Relaxed surfaces of Au21Pt2Ag12Pd (P-3m1)

Miller indices refer to the conventional cell with roughly a = 5.8 Å, c = 21.3 Å. A slab's termination, or an adsorbate's site, needn't be the most stable one. Unless it was free, the lattice is the bulk crystal's, which may come from another functional.

A (0001) slab (12 Ag, 21 Au, 1 Pd and 2 Pt atoms), relaxed in r2SCAN:
36
Lattice="5.7876 0 0 -2.8938 5.0122 0 0 0 33.4115" pbc="T T F"
Au 1.445 0.834 7.21
Au 4.343 0.834 7.21
Au 0 3.341 7.179
Au 2.894 3.344 7.21
Pt 0 0 9.63
Au 2.894 0 9.628
Au -1.447 2.506 9.628
Au 1.447 2.506 9.628
Ag 0 1.66 11.971
Au 2.894 1.671 12.012
Ag -1.456 4.182 11.971
Ag 1.456 4.182 11.971
Ag 1.439 0.831 14.346
Ag 4.348 0.831 14.346
Au 0 3.341 14.317
Ag 2.894 3.35 14.346
Pd 0 0 16.706
Au 2.894 0 16.706
Au -1.447 2.506 16.706
Au 1.447 2.506 16.706
Ag 0 1.662 19.065
Au 2.894 1.671 19.095
Ag -1.455 4.181 19.065
Ag 1.455 4.181 19.065
Ag 1.437 0.83 21.44
Ag 4.35 0.83 21.44
Au 0 3.341 21.399
Ag 2.894 3.352 21.44
Pt 0 0 23.781
Au 2.894 0 23.784
Au -1.447 2.506 23.784
Au 1.447 2.506 23.784
Au 0 1.668 26.202
Au 2.894 1.671 26.232
Au -1.449 4.178 26.202
Au 1.449 4.178 26.202

A (0001) slab with CO added as an adsorbate (12 Ag, 21 Au, 1 C, 1 O, 1 Pd and 2 Pt atoms), relaxed in r2SCAN with the first 28 atoms held:
38
Lattice="5.7876 0 0 -2.8938 5.0122 0 0 0 33.4115" pbc="T T F"
Au 0 3.341 5.929
Au 1.445 0.834 5.96
Au 4.343 0.834 5.96
Au 2.894 3.344 5.96
Pt 0 0 8.38
Au 2.894 0 8.378
Au -1.447 2.506 8.378
Au 1.447 2.506 8.378
Ag 0 1.66 10.721
Ag -1.456 4.182 10.721
Ag 1.456 4.182 10.721
Au 2.894 1.671 10.762
Ag 1.439 0.831 13.096
Ag 4.348 0.831 13.096
Au 0 3.341 13.067
Ag 2.894 3.35 13.096
Pd 0 0 15.456
Au 2.894 0 15.456
Au -1.447 2.506 15.456
Au 1.447 2.506 15.456
Ag 0 1.662 17.815
Au 2.894 1.671 17.845
Ag -1.455 4.181 17.815
Ag 1.455 4.181 17.815
Au 0 3.341 20.149
Ag 1.437 0.83 20.19
Ag 4.35 0.83 20.19
Ag 2.894 3.352 20.19
Au 1.424 2.503 22.517
Au 4.322 2.495 22.52
Au -0.014 4.994 22.517
Pt 0.017 0.01 22.618
Au 2.78 1.605 24.9
Au 1.397 4.148 24.897
Au -0.072 1.574 25.05
Au -1.567 4.163 25.05
C -0.667 2.956 26.549
O -0.599 2.996 27.701

A (0001) slab with CO added as an adsorbate (12 Ag, 21 Au, 1 C, 1 O, 1 Pd and 2 Pt atoms), relaxed in r2SCAN with the first 28 atoms held:
38
Lattice="5.7876 0 0 -2.8938 5.0122 0 0 0 33.4115" pbc="T T F"
Au 0 3.341 5.929
Au 1.445 0.834 5.96
Au 4.343 0.834 5.96
Au 2.894 3.344 5.96
Pt 0 0 8.38
Au 2.894 0 8.378
Au -1.447 2.506 8.378
Au 1.447 2.506 8.378
Ag 0 1.66 10.721
Ag -1.456 4.182 10.721
Ag 1.456 4.182 10.721
Au 2.894 1.671 10.762
Ag 1.439 0.831 13.096
Ag 4.348 0.831 13.096
Au 0 3.341 13.067
Ag 2.894 3.35 13.096
Pd 0 0 15.456
Au 2.894 0 15.456
Au -1.447 2.506 15.456
Au 1.447 2.506 15.456
Ag 0 1.662 17.815
Au 2.894 1.671 17.845
Ag -1.455 4.181 17.815
Ag 1.455 4.181 17.815
Au 0 3.341 20.149
Ag 1.437 0.83 20.19
Ag 4.35 0.83 20.19
Ag 2.894 3.352 20.19
Au -1.442 2.511 22.514
Au 1.444 2.511 22.514
Au 0.001 5.01 22.514
Pt 0.001 0.002 22.626
Au 2.897 1.674 24.891
Au 0.003 1.629 25
Au -1.481 4.202 24.998
Au 1.49 4.203 25.001
C 0.007 3.342 26.386
O 0.004 3.344 27.55

A (0001) slab with CO added as an adsorbate (12 Ag, 21 Au, 1 C, 1 O, 1 Pd and 2 Pt atoms), relaxed in r2SCAN with the first 28 atoms held:
38
Lattice="5.7876 0 0 -2.8938 5.0122 0 0 0 33.4115" pbc="T T F"
Au 0 3.341 5.929
Au 1.445 0.834 5.96
Au 4.343 0.834 5.96
Au 2.894 3.344 5.96
Pt 0 0 8.38
Au 2.894 0 8.378
Au -1.447 2.506 8.378
Au 1.447 2.506 8.378
Ag 0 1.66 10.721
Ag -1.456 4.182 10.721
Ag 1.456 4.182 10.721
Au 2.894 1.671 10.762
Ag 1.439 0.831 13.096
Ag 4.348 0.831 13.096
Au 0 3.341 13.067
Ag 2.894 3.35 13.096
Pd 0 0 15.456
Au 2.894 0 15.456
Au -1.447 2.506 15.456
Au 1.447 2.506 15.456
Ag 0 1.662 17.815
Au 2.894 1.671 17.845
Ag -1.455 4.181 17.815
Ag 1.455 4.181 17.815
Au 0 3.341 20.149
Ag 1.437 0.83 20.19
Ag 4.35 0.83 20.19
Ag 2.894 3.352 20.19
Au 1.448 2.476 22.527
Au 4.342 2.476 22.526
Au 0.001 4.972 22.509
Pt 0.001 0.027 22.597
Au 2.895 1.52 24.92
Au -1.423 4.005 24.914
Au 1.426 4.006 24.914
Au 0.002 1.404 25.084
C 0.003 1.784 27.069
O 0.004 2.017 28.179

A (0001) slab with CO2H added as an adsorbate (12 Ag, 21 Au, 1 C, 1 H, 2 O, 1 Pd and 2 Pt atoms), relaxed in r2SCAN with the first 28 atoms held:
40
Lattice="5.7876 0 0 -2.8938 5.0122 0 0 0 33.4115" pbc="T T F"
Au 0 3.341 5.929
Au 1.445 0.834 5.96
Au 4.343 0.834 5.96
Au 2.894 3.344 5.96
Pt 0 0 8.38
Au 2.894 0 8.378
Au -1.447 2.506 8.378
Au 1.447 2.506 8.378
Ag 0 1.66 10.721
Ag -1.456 4.182 10.721
Ag 1.456 4.182 10.721
Au 2.894 1.671 10.762
Ag 1.439 0.831 13.096
Ag 4.348 0.831 13.096
Au 0 3.341 13.067
Ag 2.894 3.35 13.096
Pd 0 0 15.456
Au 2.894 0 15.456
Au -1.447 2.506 15.456
Au 1.447 2.506 15.456
Ag 0 1.662 17.815
Au 2.894 1.671 17.845
Ag -1.455 4.181 17.815
Ag 1.455 4.181 17.815
Au 0 3.341 20.149
Ag 1.437 0.83 20.19
Ag 4.35 0.83 20.19
Ag 2.894 3.352 20.19
Pt 0.001 0.003 22.542
Au 2.895 0.01 22.549
Au 1.466 2.495 22.546
Au 4.329 2.497 22.555
Au 0.012 1.676 24.937
Au -1.445 4.187 24.935
Au 1.459 4.179 24.916
Au 2.898 1.692 25.194
C 3.068 1.458 27.276
H 2.111 3.088 27.508
O 3.636 0.507 27.725
O 2.528 2.397 28.045
